Relaxed structures from a DFT study of these cases:
- the reaction NH2* + BuSH → SBu* + NH3 (BuSH = butanethiol) on amorphous Si3N4 with 4.3 NH2 and 4.3 NH per nm²
- the reaction BuSH → SBu* + H* (by S-H scission, opening one of the surface's Si-N bonds; BuSH = butanethiol) on amorphous Si3N4 with 4.3 NH2 and 4.3 NH per nm²
- butanethiol adsorbed on amorphous Si3N4 with 4.3 NH2 and 4.3 NH per nm²

They can include metastable forms and reference structures, such as a clean host or a free molecule. Learned potentials proposed many of the starting structures, and made any amorphous part.

A slab (C4H35N45SSi31), relaxed in r2SCAN+rVV10 with the first 39 atoms held:
116
Lattice="10.7284 0 0 0.5929 10.8538 0 0 0 30" pbc="T T F"
H 2.188 4.547 6
H 5.754 2.33 6.18
H 10.494 4.26 6.169
H 3.997 7.335 6.398
H 6.981 8.052 6.418
H 3.483 2.948 6.589
H 6.258 10.457 6.727
H 5.228 4.858 6.786
Si 1.007 4.578 6.898
H 1.956 8.568 7.009
H 10.335 1.802 7.178
N 3.734 6.919 7.282
Si 5.192 1.868 7.478
N 3.711 2.662 7.536
N 8.811 6.255 7.483
H 2.967 10.382 7.474
N 5.474 0.144 7.553
H 8.732 0.884 7.606
H 11.187 8.916 7.608
N 0.959 6.191 7.706
Si 7.428 7.49 7.714
N 8.138 0.096 7.828
Si 4.791 5.75 7.882
Si 2.231 7.385 7.867
N 10.335 8.554 8.019
N 1.193 3.546 8.276
Si 10.277 6.88 8.401
N 3.258 10.443 8.433
Si 10.619 2.415 8.501
N 6.178 6.616 8.522
Si 6.696 0.455 8.708
N 6.376 2.136 8.84
Si 2.89 3.427 8.774
Si 9.291 9.658 8.783
Si 8.696 4.95 8.914
N 7.897 8.588 8.904
N 9.094 3.269 8.985
N 3.942 4.813 9.137
N 2.371 7.853 9.543
Si 2.262 0.795 9.617
N 0.539 1.134 9.56
Si 3.486 9.26 9.628
Si 7.498 3.029 9.837
N 9.795 5.968 9.784
N 7.273 4.74 9.89
N 3.073 2.264 10.005
N 4.98 8.624 9.996
Si 6.638 8.918 10.038
Si 6.424 6.198 10.215
N 7.101 10.532 10.346
N 9.645 10.517 10.315
Si 3.917 5.093 10.824
N 3.431 10.558 10.807
Si 10.526 0.262 10.896
Si 1.963 7.063 11.097
N 7.03 7.592 11.101
N 5.012 6.279 11.246
N 2.29 5.34 11.266
Si 10.034 5.743 11.441
N 7.794 2.463 11.457
Si 8.425 10.334 11.512
Si 3.643 2.448 11.635
N 4.62 3.792 11.613
Si 4.706 7.94 11.612
N 0.964 9.677 11.611
N 10.524 4.111 11.786
N 11.109 7.049 11.756
N 3.037 7.985 12.14
N 4.74 1.274 12.256
N 10.481 1.356 12.266
Si 9.445 2.777 12.268
Si 4.384 10.705 12.26
Si 1.442 4.257 12.385
Si 10.638 8.569 12.425
N 8.961 8.86 12.374
Si 6.461 1.78 12.544
H 5.097 4.011 12.483
N 8.719 6.019 12.501
Si 7.919 7.508 12.542
N 2.203 2.692 12.596
N 5.257 9.274 12.588
Si 2.144 9.354 12.835
N 7.386 0.387 12.895
Si 1.26 1.372 13.241
H 8.583 5.334 13.234
N 2.941 10.823 13.309
H 5.787 9.12 13.44
H 7.926 10.703 13.747
N 6.237 2.906 13.814
N 9.088 3.218 13.912
N 0.867 8.794 13.871
N 1.398 4.947 13.965
H 1.484 5.949 14.048
N 7.039 7.639 14.034
H 7.051 3.388 14.173
H 9.865 3.725 14.329
H 6.413 6.878 14.269
H 8.852 2.449 14.529
H 5.524 2.732 14.506
H 0.95 8.14 14.635
H 1.895 4.464 14.699
H 7.619 7.84 14.839
H 5.357 0.136 14.977
H 3.592 1.918 14.985
S 0.665 1.675 15.291
H 2.827 10.803 15.821
H 4.906 9.954 15.939
C 5.668 10.732 16.001
C 3.375 1.781 16.05
C 2.097 0.967 16.183
H 3.204 2.777 16.47
H 6.544 10.306 16.494
C 4.574 1.119 16.734
H 5.391 1.845 16.803
H 1.776 0.926 17.227
H 4.31 0.864 17.766

A slab (C4H38N46SSi31), relaxed in r2SCAN+rVV10 with the first 39 atoms held:
120
Lattice="10.7284 0 0 0.5929 10.8538 0 0 0 30" pbc="T T F"
H 2.188 4.547 6
H 5.754 2.33 6.18
H 10.494 4.261 6.169
H 3.997 7.335 6.398
H 6.981 8.052 6.417
H 3.483 2.948 6.589
H 6.258 10.457 6.727
H 5.228 4.859 6.786
Si 1.007 4.577 6.898
H 1.956 8.568 7.009
H 10.335 1.802 7.178
N 3.734 6.919 7.282
Si 5.192 1.868 7.478
N 3.711 2.662 7.536
N 8.811 6.255 7.483
H 2.967 10.382 7.474
N 5.474 0.144 7.553
H 8.732 0.884 7.606
H 11.187 8.916 7.608
N 0.959 6.191 7.706
Si 7.428 7.49 7.714
N 8.138 0.096 7.828
Si 4.791 5.75 7.882
Si 2.231 7.385 7.867
N 10.335 8.554 8.019
N 1.193 3.546 8.275
Si 10.277 6.88 8.401
N 3.258 10.443 8.433
Si 10.619 2.415 8.501
N 6.178 6.616 8.522
Si 6.697 0.455 8.707
N 6.376 2.136 8.839
Si 2.889 3.427 8.774
Si 9.291 9.658 8.783
Si 8.696 4.95 8.914
N 7.897 8.588 8.904
N 9.094 3.269 8.985
N 3.942 4.813 9.137
N 2.371 7.853 9.543
Si 2.263 0.795 9.616
N 0.542 1.14 9.562
Si 3.487 9.26 9.629
Si 7.495 3.03 9.839
N 9.8 5.964 9.787
N 7.276 4.742 9.895
N 3.077 2.263 10
N 4.98 8.624 9.996
Si 6.637 8.919 10.038
Si 6.423 6.202 10.217
N 7.102 10.532 10.342
N 9.646 10.528 10.311
Si 3.92 5.096 10.821
N 3.428 10.558 10.807
Si 10.526 0.27 10.896
Si 1.967 7.069 11.101
N 7.023 7.596 11.109
N 5.009 6.282 11.241
N 2.294 5.344 11.268
Si 10.032 5.747 11.449
N 7.783 2.46 11.461
Si 8.426 10.34 11.506
Si 3.656 2.449 11.624
N 4.634 3.794 11.602
Si 4.71 7.942 11.618
N 0.966 9.683 11.606
N 10.52 4.111 11.817
N 0.385 7.051 11.762
N 3.037 7.994 12.139
N 4.739 1.268 12.243
N 10.48 1.358 12.27
Si 9.426 2.772 12.275
Si 4.378 10.705 12.262
Si 1.453 4.254 12.37
Si 10.639 8.577 12.415
N 8.967 8.864 12.355
H 5.09 4.032 12.476
N 8.732 6.034 12.521
Si 6.447 1.773 12.55
N 2.224 2.702 12.585
Si 7.919 7.518 12.551
N 5.252 9.278 12.594
Si 2.146 9.367 12.833
N 7.381 0.384 12.895
Si 1.266 1.401 13.227
H 8.564 5.32 13.223
N 2.938 10.835 13.311
H 5.846 9.142 13.407
H 7.864 10.672 13.725
N 6.193 2.84 13.857
N 9.001 3.213 13.901
N 1.551 4.984 13.946
N 0.861 8.813 13.872
H 1.085 5.879 14.032
N 7.055 7.693 14.037
H 6.864 3.52 14.175
H 6.346 7.001 14.277
H 8.51 2.49 14.415
H 5.353 2.8 14.41
H 9.845 3.42 14.426
H 3.515 5.24 14.464
H 0.971 8.134 14.612
H 1.283 4.371 14.708
N 0.79 1.837 14.835
H 7.653 7.83 14.843
H 4.185 8.443 14.96
H 10.736 1.295 15.183
S 4.543 5.516 15.321
H 1.55 1.737 15.498
H 3.579 0.112 15.666
H 2.591 6.746 15.92
C 4.192 8.207 16.029
C 3.632 6.811 16.244
H 5.245 8.219 16.334
H 2.414 9.36 16.407
C 4.123 10.637 16.707
C 3.433 9.282 16.801
H 5.144 10.581 17.095
H 3 0.545 17.282
H 3.663 6.544 17.302
H 3.342 8.983 17.851
